Relaxed structures from a DFT study of interstitial O in MgO (Fm-3m)

They can include metastable forms and reference structures, such as a clean host or a free molecule. Learned potentials proposed many of the starting structures, and made any amorphous part.

A periodic cell (Mg80O81, charge -2), relaxed in DD-r2SCAN (33.3% exact exchange):
161
Lattice="4.1658 8.3316 -8.3316 8.3316 8.3316 4.1658 8.3316 -8.3316 4.1658" pbc="T T T"
Mg 4.163 6.25 -6.243
O 6.237 6.244 -6.248
Mg 6.248 8.326 -6.25
O 8.302 8.328 -6.247
Mg 8.289 10.441 -6.225
O 8.34 2.088 -4.181
Mg 10.433 2.086 -4.178
Mg 4.171 4.165 -4.163
O 6.247 4.171 -4.177
Mg 8.336 4.186 -4.182
O 10.418 4.162 -4.18
Mg 12.502 4.155 -4.154
O 4.177 6.244 -4.167
Mg 6.251 6.25 -4.171
O 8.326 6.268 -4.187
Mg 10.427 6.251 -4.17
O 6.235 8.327 -4.163
Mg 8.327 8.348 -4.173
Mg 12.478 12.493 -4.164
O 12.498 14.589 -4.161
O 12.497 6.173 -4.091
O 10.403 8.327 -4.143
Mg 12.52 8.306 -4.123
O 8.249 10.412 -4.086
Mg 10.384 10.441 -4.121
O 12.498 10.419 -4.136
O 10.413 12.576 -4.084
O 10.497 2.08 -2.163
O 8.332 4.244 -2.165
O 8.343 -0.004 -2.105
Mg 10.418 0.016 -2.075
O 12.51 -0.005 -2.086
O 2.077 2.084 -2.096
Mg 4.173 2.067 -2.087
O 6.247 2.087 -2.112
Mg 8.361 2.109 -2.128
Mg 12.512 2.082 -2.094
O 14.568 2.079 -2.085
O 4.187 4.147 -2.087
Mg 6.267 4.161 -2.085
Mg 10.41 4.16 -2.079
O 12.507 4.154 -2.075
Mg 14.571 4.179 -2.085
O 16.589 4.242 -2.083
Mg 12.495 6.236 -2.074
O 6.247 6.257 -2.087
Mg 8.334 6.262 -2.104
O 10.412 6.259 -2.085
O 14.572 6.261 -2.072
Mg 16.651 6.26 -2.078
O 8.318 8.331 -2.077
Mg 10.406 8.332 -2.09
O 12.495 8.336 -2.071
Mg 14.592 8.333 -2.068
O 16.685 8.337 -2.062
Mg 8.312 10.418 -2.07
O 10.405 10.419 -2.067
Mg 12.496 10.42 -2.083
O 14.583 10.42 -2.07
Mg 16.663 10.416 -2.078
Mg 10.409 12.518 -2.066
O 12.498 12.502 -2.071
Mg 14.575 12.497 -2.085
O 16.659 12.489 -2.082
O 5.965 -0.275 -0.281
O 8.612 2.359 -0.283
Mg 6.221 -2.121 -0.026
O 8.339 -2.104 -0.003
Mg 10.416 -2.078 0.019
Mg 0.004 -0.001 0
O 2.067 -0.004 -0.009
Mg 4.12 -0.026 -0.03
Mg 8.343 -0.001 -0.004
O 10.444 -0.004 -0.001
Mg 12.497 -0.005 0.001
Mg 2.09 2.083 -0.008
O 4.143 2.088 -0.011
Mg 6.243 2.085 -0.012
Mg 10.457 2.109 -0.023
O 12.509 2.079 0.002
Mg 14.565 2.082 0.012
Mg 4.17 4.164 0.013
O 6.245 4.187 -0.008
Mg 8.358 4.204 -0.027
O 10.488 4.242 0
Mg 12.506 4.179 0.003
O 14.57 4.154 -0.007
Mg 16.667 4.16 -0.004
Mg 6.249 6.244 0
Mg 14.582 6.236 -0.009
O 8.329 6.263 -0.005
Mg 10.426 6.26 -0.004
O 12.505 6.261 -0.01
O 16.665 6.259 0.002
Mg 18.743 6.262 0.022
Mg 8.326 8.33 -0.006
O 10.392 8.337 -0.021
Mg 12.485 8.333 -0.015
O 14.582 8.336 -0.011
Mg 16.671 8.332 0.008
O 18.759 8.331 -0.005
Mg 10.414 10.416 -0.004
O 12.494 10.42 -0.013
Mg 14.581 10.42 0
O 10.418 12.489 -0.001
O 7.29 1.042 1.042
O 14.58 6.173 2.009
O 12.417 8.335 2.001
Mg 14.557 8.306 2.041
Mg 6.248 -4.16 2.082
O 8.336 -4.18 2.081
Mg 10.436 -4.179 2.086
O 10.496 -2.161 2.084
Mg 4.164 -2.078 2.064
O 6.24 -2.104 2.086
Mg 8.358 -2.121 2.11
Mg 12.514 -2.103 2.088
Mg 6.236 -0.001 2.088
Mg 10.459 -0.026 2.113
O 12.512 -0.004 2.092
Mg 14.575 -0.001 2.083
Mg 8.336 2.085 2.095
O 10.437 2.088 2.095
Mg 12.489 2.083 2.091
O 14.559 2.078 2.105
Mg 6.222 4.204 2.11
O 8.334 4.187 2.091
Mg 10.41 4.164 2.071
O 12.495 4.156 2.085
Mg 14.575 4.155 2.071
O 16.659 4.162 2.097
Mg 8.33 6.244 2.084
O 6.25 6.263 2.088
O 10.4 6.253 2.079
Mg 12.501 6.255 2.087
Mg 16.65 6.251 2.087
O 18.75 6.268 2.104
O 8.329 8.333 2.077
Mg 10.401 8.329 2.064
O 8.614 -0.275 2.364
O 5.967 2.359 2.366
O 8.352 -6.253 4.144
O 10.416 -4.176 4.164
Mg 10.41 -2.077 4.162
O 12.511 -2.079 4.17
O 10.494 0.003 4.248
Mg 12.51 -0.003 4.185
O 14.582 0.001 4.172
Mg 10.407 2.067 4.17
O 12.503 2.084 4.179
Mg 14.574 2.085 4.171
O 16.656 2.082 4.168
O 10.393 4.147 4.171
Mg 12.475 4.153 4.163
O 14.575 4.152 4.168
Mg 16.663 4.171 4.167
Mg 10.397 6.229 4.161
O 12.415 6.171 4.165
O 14.586 2.082 6.247
Mg 16.669 2.085 6.244
Mg 14.585 -0.002 6.255

A periodic cell (Mg80O81, charge +1, net moment 1 μB), relaxed in r2SCAN:
161
Lattice="4.2038 8.4076 -8.4076 8.4076 8.4076 4.2038 8.4076 -8.4076 4.2038" pbc="T T T"
Mg 4.201 6.303 -6.302
O 6.302 6.302 -6.306
Mg 8.384 6.277 -6.306
Mg 6.279 8.385 -6.305
Mg 8.21 10.49 -6.296
Mg 12.61 0.004 -4.203
O 8.408 2.102 -4.209
Mg 10.512 2.102 -4.208
O 2.104 4.204 -4.194
Mg 4.205 4.203 -4.2
O 6.305 4.205 -4.205
Mg 8.405 4.201 -4.206
O 10.506 4.199 -4.201
Mg 12.606 4.2 -4.203
O 4.206 6.301 -4.199
Mg 6.303 6.304 -4.202
O 8.408 6.307 -4.207
Mg 10.505 6.282 -4.187
O 6.302 8.405 -4.206
Mg 8.398 8.408 -4.195
O 10.501 8.425 -4.224
O 8.359 10.513 -4.158
Mg 12.608 12.619 -4.196
O 10.503 12.657 -4.159
Mg 10.491 10.523 -4.051
O 8.41 -0.002 -2.11
Mg 10.513 0.001 -2.1
O 12.607 -0.005 -2.102
O 2.107 2.101 -2.097
Mg 4.195 2.099 -2.114
O 6.309 2.1 -2.133
Mg 8.431 2.1 -2.129
O 10.519 2.102 -2.11
Mg 12.6 2.101 -2.107
O 14.662 2.101 -2.101
O 4.212 4.197 -2.092
Mg 6.309 4.215 -2.115
O 8.406 4.205 -2.104
Mg 10.508 4.204 -2.101
O 12.601 4.21 -2.102
Mg 14.675 4.226 -2.099
O 16.77 4.249 -2.092
O 6.308 6.303 -2.099
Mg 8.406 6.306 -2.101
O 10.504 6.308 -2.103
Mg 12.602 6.312 -2.103
O 14.701 6.315 -2.105
Mg 16.792 6.344 -2.098
Mg 6.305 8.407 -2.1
O 8.407 8.407 -2.098
Mg 10.503 8.397 -2.086
O 12.601 8.414 -2.11
Mg 14.704 8.414 -2.104
O 16.808 8.417 -2.103
Mg 8.382 10.512 -2.073
O 10.504 10.512 -2.069
Mg 12.618 10.512 -2.087
O 14.705 10.51 -2.104
Mg 16.814 10.51 -2.099
Mg 10.505 12.633 -2.072
O 12.608 12.609 -2.099
Mg 14.707 12.609 -2.1
O 16.807 12.604 -2.102
Mg 6.322 2.089 -0.151
Mg 6.307 -2.136 -0.025
O 8.41 -2.112 0.002
Mg 10.514 -2.104 0.005
O 2.105 0.003 0.005
Mg 4.205 -0.007 -0.006
O 6.31 -0.046 -0.043
Mg 8.422 -0.015 -0.015
O 10.519 -0.003 0.002
Mg 12.613 -0.007 0
Mg 2.082 2.101 -0.016
O 4.224 2.097 0.024
O 8.453 2.098 -0.044
Mg 10.539 2.1 -0.024
O 12.61 2.102 0.001
Mg 14.681 2.104 0.026
Mg 4.205 4.203 0.009
O 6.312 4.186 0.023
Mg 8.415 4.203 -0.006
O 10.511 4.206 0.004
Mg 12.607 4.21 0.002
O 14.701 4.207 0
Mg 16.798 4.219 0.017
Mg 6.307 6.329 -0.015
O 8.405 6.305 0.006
Mg 10.509 6.308 0
O 12.606 6.31 -0.002
Mg 14.706 6.308 -0.002
O 16.81 6.316 0
Mg 18.913 6.34 0.027
Mg 8.407 8.411 0.004
O 10.508 8.407 0.004
Mg 12.607 8.408 -0.002
O 14.708 8.407 -0.008
Mg 16.813 8.413 -0.003
O 18.917 8.415 0.003
Mg 10.507 10.509 0.01
O 12.61 10.51 0.001
Mg 14.713 10.51 -0.008
O 6.732 1.667 1.801
Mg 6.302 -4.222 2.103
O 8.412 -4.213 2.105
Mg 10.516 -4.21 2.106
O 6.302 -2.156 2.101
Mg 8.428 -2.14 2.1
O 10.519 -2.111 2.107
Mg 12.618 -2.108 2.105
Mg 6.284 -0.201 2.097
O 4.212 0.009 2.103
O 8.45 -0.045 2.095
Mg 10.546 -0.022 2.101
O 12.619 -0.006 2.104
Mg 8.603 2.121 2.094
O 10.558 2.103 2.103
Mg 12.62 2.103 2.109
O 14.702 2.102 2.113
O 8.397 4.195 2.103
Mg 10.533 4.227 2.104
O 12.613 4.209 2.104
Mg 14.708 4.203 2.103
O 16.81 4.206 2.112
Mg 6.325 4.405 2.109
Mg 8.429 6.334 2.104
O 10.511 6.309 2.105
Mg 12.612 6.309 2.1
O 14.712 6.297 2.092
Mg 16.814 6.306 2.103
O 18.916 6.314 2.114
O 6.307 6.36 2.105
O 8.413 8.415 2.104
Mg 10.513 8.41 2.103
O 12.612 8.41 2.101
Mg 14.715 8.386 2.074
O 5.877 2.537 2.405
O 8.405 -6.306 4.2
O 10.508 -4.208 4.209
O 8.4 -2.103 4.201
Mg 10.508 -2.102 4.205
O 12.616 -2.101 4.209
Mg 8.404 0.001 4.197
O 10.508 0.004 4.201
Mg 12.615 0.004 4.206
O 14.714 0.005 4.203
O 8.385 2.107 4.182
Mg 10.527 2.103 4.222
O 12.611 2.102 4.209
Mg 14.708 2.102 4.21
O 16.813 2.102 4.211
O 10.504 4.201 4.201
Mg 12.61 4.2 4.206
O 14.711 4.196 4.203
Mg 16.815 4.199 4.209
O 8.407 6.31 4.202
Mg 10.508 6.306 4.205
O 12.61 6.302 4.208
Mg 14.714 0.018 6.307
O 14.712 2.102 6.307
Mg 16.814 2.101 6.305

A periodic cell (Mg80O81), relaxed in r2SCAN:
161
Lattice="4.2038 8.4076 -8.4076 8.4076 8.4076 4.2038 8.4076 -8.4076 4.2038" pbc="T T T"
Mg 4.204 6.305 -6.303
O 6.306 6.305 -6.306
Mg 8.396 6.294 -6.307
Mg 6.296 8.396 -6.306
Mg 8.26 10.524 -6.291
O 8.411 2.103 -4.211
Mg 10.517 2.102 -4.209
O 2.106 4.202 -4.196
Mg 4.207 4.203 -4.201
O 6.308 4.206 -4.206
Mg 8.408 4.204 -4.207
O 10.508 4.202 -4.205
O 4.212 6.3 -4.201
Mg 6.307 6.307 -4.204
O 8.409 6.309 -4.207
Mg 10.508 6.295 -4.195
O 12.607 6.3 -4.203
O 6.3 8.403 -4.204
Mg 8.404 8.425 -4.201
O 10.506 8.418 -4.214
Mg 12.593 12.615 -4.2
O 8.327 10.517 -4.125
Mg 10.492 10.525 -4.056
O 10.501 12.69 -4.125
O 8.417 -0.005 -2.118
Mg 10.516 0.001 -2.1
O 12.616 -0.002 -2.105
O 2.105 2.101 -2.102
Mg 4.197 2.1 -2.112
O 6.31 2.1 -2.138
Mg 8.438 2.096 -2.126
O 10.532 2.103 -2.123
Mg 12.61 2.103 -2.108
O 14.677 2.103 -2.102
O 4.214 4.195 -2.096
Mg 6.31 4.213 -2.112
O 8.408 4.208 -2.11
Mg 10.51 4.204 -2.103
O 12.604 4.21 -2.103
Mg 14.687 4.233 -2.098
O 16.736 4.282 -2.094
O 6.309 6.304 -2.1
Mg 8.407 6.306 -2.101
O 10.505 6.307 -2.102
Mg 12.603 6.314 -2.104
O 14.688 6.329 -2.104
Mg 16.786 6.331 -2.096
O 8.406 8.404 -2.093
Mg 10.504 8.399 -2.091
O 12.6 8.416 -2.106
Mg 14.703 8.412 -2.104
O 16.81 8.415 -2.101
Mg 8.376 10.515 -2.077
O 10.504 10.512 -2.064
Mg 12.617 10.512 -2.091
O 14.709 10.511 -2.101
Mg 16.813 10.51 -2.099
Mg 10.503 12.639 -2.077
O 12.614 12.61 -2.094
Mg 14.709 12.612 -2.102
O 16.81 12.608 -2.101
O 6.313 -0.078 -0.077
Mg 6.322 2.087 -0.146
O 8.487 2.095 -0.077
Mg 6.309 -2.126 -0.027
O 8.416 -2.119 -0.004
Mg 10.517 -2.102 0.004
Mg 0.003 0.002 -0.001
O 2.107 0.003 0.001
Mg 4.221 -0.003 -0.002
Mg 8.419 -0.011 -0.009
O 10.531 -0.006 -0.004
Mg 12.615 -0.006 -0.001
Mg 2.093 2.102 -0.012
O 4.215 2.101 0.01
Mg 10.534 2.097 -0.025
O 12.611 2.102 0.001
Mg 14.688 2.107 0.027
Mg 4.203 4.206 0.019
O 6.308 4.194 0.011
Mg 8.41 4.187 -0.002
O 10.514 4.208 0.001
Mg 12.606 4.209 0.002
O 14.691 4.21 0.005
Mg 16.802 4.215 0.011
Mg 6.306 6.317 -0.008
O 8.405 6.302 0.004
Mg 10.506 6.304 0.001
O 12.602 6.311 -0.001
Mg 14.705 6.306 -0.003
O 16.805 6.323 0.005
Mg 18.912 6.33 0.029
Mg 8.406 8.407 0.004
O 10.506 8.406 0.003
Mg 12.607 8.408 -0.002
O 14.707 8.409 -0.007
Mg 16.815 8.409 -0.002
O 18.921 8.413 -0.001
Mg 10.507 10.51 0.007
O 12.611 10.51 0.001
Mg 14.715 10.509 -0.006
O 6.715 1.691 1.693
Mg 6.305 -4.212 2.101
O 8.411 -4.211 2.102
Mg 10.519 -4.208 2.105
O 6.305 -2.14 2.1
Mg 8.436 -2.127 2.097
O 10.534 -2.125 2.105
Mg 12.618 -2.11 2.105
Mg 6.319 -0.148 2.087
O 8.486 -0.078 2.095
O 4.212 0.009 2.102
Mg 10.534 -0.029 2.099
O 12.617 -0.006 2.104
Mg 14.711 0 2.104
Mg 8.554 2.087 2.088
O 10.544 2.101 2.103
Mg 12.612 2.101 2.109
O 14.689 2.101 2.124
O 8.398 4.195 2.103
Mg 10.518 4.215 2.104
O 12.605 4.206 2.106
Mg 14.705 4.203 2.101
O 16.805 4.209 2.119
Mg 6.291 4.352 2.118
O 6.305 6.344 2.105
Mg 8.418 6.317 2.104
O 10.508 6.307 2.103
Mg 12.61 6.306 2.101
O 14.707 6.288 2.083
Mg 16.815 6.306 2.102
O 18.922 6.324 2.122
O 8.412 8.411 2.102
Mg 10.513 8.407 2.103
O 12.607 8.409 2.095
Mg 14.718 8.38 2.078
O 5.894 2.513 2.512
O 8.411 -6.306 4.196
Mg 8.406 -4.205 4.202
O 10.504 -4.206 4.202
Mg 10.509 -2.102 4.204
O 12.615 -2.096 4.204
Mg 8.407 -0.002 4.186
O 10.514 0.003 4.207
Mg 12.612 0.001 4.206
O 14.713 0.002 4.206
O 8.395 2.103 4.195
Mg 10.517 2.101 4.217
O 12.607 2.102 4.213
Mg 14.705 2.102 4.21
O 16.81 2.101 4.212
O 10.503 4.201 4.204
Mg 12.607 4.202 4.205
O 14.708 4.198 4.206
Mg 16.815 4.202 4.207
O 8.413 6.313 4.203
Mg 10.509 6.306 4.204
O 12.605 6.298 4.205
Mg 14.713 0.008 6.308
O 14.713 2.102 6.306
Mg 16.816 2.102 6.304

A periodic cell (Mg80O81, charge -2), relaxed in r2SCAN:
161
Lattice="4.2038 8.4076 -8.4076 8.4076 8.4076 4.2038 8.4076 -8.4076 4.2038" pbc="T T T"
Mg 4.2 6.307 -6.3
O 6.293 6.301 -6.304
Mg 6.305 8.402 -6.306
O 8.377 8.404 -6.304
Mg 8.364 10.536 -6.282
O 8.416 2.106 -4.217
Mg 10.528 2.105 -4.215
Mg 4.208 4.203 -4.201
O 6.304 4.209 -4.215
Mg 8.411 4.224 -4.219
O 10.513 4.2 -4.217
Mg 12.615 4.194 -4.191
O 4.215 6.301 -4.204
Mg 6.307 6.307 -4.208
O 8.402 6.325 -4.224
Mg 10.521 6.308 -4.207
O 6.291 8.403 -4.2
Mg 8.402 8.424 -4.21
O 10.497 8.403 -4.181
Mg 12.634 8.382 -4.161
Mg 10.479 10.535 -4.159
O 12.612 10.514 -4.174
Mg 12.592 12.607 -4.201
O 12.612 14.722 -4.199
O 12.61 6.229 -4.128
O 8.323 10.506 -4.122
O 10.509 12.691 -4.12
O 10.593 2.099 -2.182
O 8.407 4.283 -2.184
O 8.418 -0.004 -2.123
Mg 10.513 0.016 -2.094
O 12.624 -0.005 -2.104
O 2.095 2.103 -2.115
Mg 4.21 2.087 -2.106
O 6.303 2.106 -2.131
Mg 8.436 2.128 -2.145
Mg 12.626 2.101 -2.113
O 14.701 2.098 -2.104
O 4.224 4.185 -2.106
Mg 6.323 4.199 -2.103
Mg 10.505 4.198 -2.097
O 12.621 4.191 -2.093
Mg 14.703 4.217 -2.103
O 16.739 4.281 -2.102
O 6.303 6.314 -2.105
Mg 8.409 6.319 -2.123
O 10.506 6.316 -2.103
Mg 12.608 6.293 -2.092
O 14.704 6.319 -2.091
Mg 16.803 6.316 -2.096
O 8.393 8.407 -2.096
Mg 10.5 8.408 -2.109
O 12.608 8.412 -2.09
Mg 14.724 8.409 -2.086
O 16.837 8.413 -2.079
Mg 8.387 10.513 -2.089
O 10.499 10.514 -2.087
Mg 12.609 10.515 -2.101
O 14.716 10.515 -2.087
Mg 16.815 10.511 -2.096
Mg 10.504 12.632 -2.085
O 12.612 12.616 -2.089
Mg 14.707 12.611 -2.103
O 16.81 12.603 -2.099
O 6.018 -0.278 -0.283
O 8.691 2.38 -0.285
Mg 6.278 -2.139 -0.026
O 8.415 -2.123 -0.002
Mg 10.511 -2.097 0.019
Mg 0.004 0 0
O 2.086 -0.004 -0.009
Mg 4.158 -0.026 -0.029
Mg 8.419 -0.001 -0.004
O 10.538 -0.004 -0.001
Mg 12.61 -0.005 0.002
Mg 2.109 2.102 -0.008
O 4.18 2.107 -0.011
Mg 6.299 2.104 -0.011
Mg 10.551 2.128 -0.023
O 12.622 2.098 0.003
Mg 14.697 2.101 0.012
Mg 4.207 4.202 0.013
O 6.302 4.225 -0.008
Mg 8.433 4.242 -0.026
Mg 12.62 4.217 0.003
O 14.702 4.191 -0.007
Mg 16.818 4.198 -0.003
O 10.584 4.281 0.001
Mg 6.305 6.3 0
O 8.405 6.32 -0.004
Mg 10.52 6.316 -0.004
O 12.618 6.319 -0.01
Mg 14.715 6.293 -0.008
O 16.817 6.316 0.003
Mg 18.914 6.319 0.023
Mg 8.401 8.405 -0.005
O 10.486 8.413 -0.021
Mg 12.599 8.409 -0.014
O 14.715 8.412 -0.01
Mg 16.823 8.408 0.009
O 18.93 8.407 -0.005
Mg 10.508 10.511 -0.005
O 12.607 10.515 -0.013
Mg 14.713 10.515 0.001
O 10.513 12.603 -0.001
O 7.355 1.052 1.052
O 14.713 6.229 2.027
O 12.529 8.411 2.019
Mg 6.304 -4.198 2.102
O 8.412 -4.217 2.101
Mg 10.53 -4.216 2.105
O 10.592 -2.181 2.103
Mg 4.2 -2.097 2.084
O 6.296 -2.123 2.106
Mg 8.434 -2.139 2.129
Mg 12.627 -2.122 2.108
Mg 6.292 -0.002 2.108
Mg 10.553 -0.025 2.132
O 12.625 -0.004 2.112
Mg 14.707 -0.001 2.103
Mg 8.412 2.104 2.115
O 10.531 2.107 2.114
Mg 12.603 2.102 2.111
O 14.69 2.097 2.125
Mg 6.278 4.242 2.129
O 8.41 4.225 2.111
Mg 10.505 4.202 2.09
O 12.609 4.194 2.105
Mg 14.708 4.194 2.091
O 16.81 4.2 2.117
O 6.307 6.32 2.108
Mg 8.406 6.301 2.103
O 10.495 6.31 2.098
Mg 12.615 6.312 2.107
Mg 16.802 6.308 2.107
O 18.921 6.325 2.124
O 8.405 8.409 2.096
Mg 10.496 8.405 2.083
Mg 14.689 8.382 2.06
O 8.693 -0.278 2.386
O 6.02 2.381 2.389
O 8.429 -6.31 4.182
O 10.51 -4.214 4.202
Mg 10.505 -2.096 4.201
O 12.625 -2.098 4.209
Mg 12.623 -0.003 4.224
O 14.714 0.001 4.211
Mg 10.502 2.087 4.209
O 12.616 2.103 4.218
Mg 14.706 2.105 4.21
O 16.808 2.101 4.207
O 10.487 4.185 4.209
Mg 12.589 4.191 4.202
O 14.707 4.19 4.207
Mg 16.815 4.21 4.205
O 12.527 6.227 4.204
Mg 10.492 6.286 4.199
O 10.59 0.004 4.288
Mg 14.718 -0.002 6.312
O 14.719 2.101 6.304
Mg 16.82 2.105 6.301
